Relaxed point defects in Sc5Sb4Te (Immm)

Each is one defect in a periodic cell, named by the atoms that it adds and removes. Nearby atoms may have rearranged, and its site needn't be the most stable one. Unless it was free, the lattice is the bulk crystal's, which may come from another functional.

One interstitial H atom (HSb16Sc20Te4), relaxed in r2SCAN+rVV10 with the lattice free:
41
Lattice="8.2611 5.8605 0.0242 8.2622 -5.8624 -0.0277 2.0665 8.7464 -10.3835" pbc="T T T"
Te 6.226 5.823 -10.383
Te 10.398 5.819 -10.358
Sc 6.221 8.75 -10.381
Sc 14.508 8.758 -10.352
Te 10.309 11.679 -10.334
Sb 4.093 8.692 -8.356
Sb 8.279 2.85 -8.308
Sb 8.341 8.685 -8.346
Sb 12.433 8.719 -8.302
Sc 4.142 5.787 -8.21
Sc 8.308 5.781 -8.209
Sc 12.695 5.716 -8.128
Sc 16.268 5.711 -8.133
H 14.48 4.678 -7.916
Sc 14.475 3.149 -6.396
Sb 10.302 -0.009 -6.269
Sc 10.369 2.93 -6.243
Sc 6.22 3.065 -6.233
Sb 10.402 5.853 -6.236
Sb 6.224 5.984 -6.219
Sc 10.354 8.791 -6.227
Sb 14.482 6.085 -5.898
Sc 12.394 0.022 -4.194
Sb 12.446 2.948 -4.176
Sb 16.508 2.945 -4.212
Sb 4.147 2.962 -4.156
Sb 8.309 2.957 -4.162
Sc 8.306 5.877 -4.152
Sc 8.351 0.01 -4.085
Sc 12.351 5.874 -4.054
Sc 2.039 2.94 -2.2
Sc 10.356 2.941 -2.151
Sc 6.245 2.972 -2.163
Sb 14.468 0.032 -2.102
Sc 14.5 2.967 -2.143
Sb 6.227 0.029 -2.04
Sb 10.4 0.013 -2.044
Sb 10.309 5.871 -2.006
Te 4.142 2.948 -0.096
Sc 8.322 0.005 -0.015
Sc 16.486 0.006 -0.011
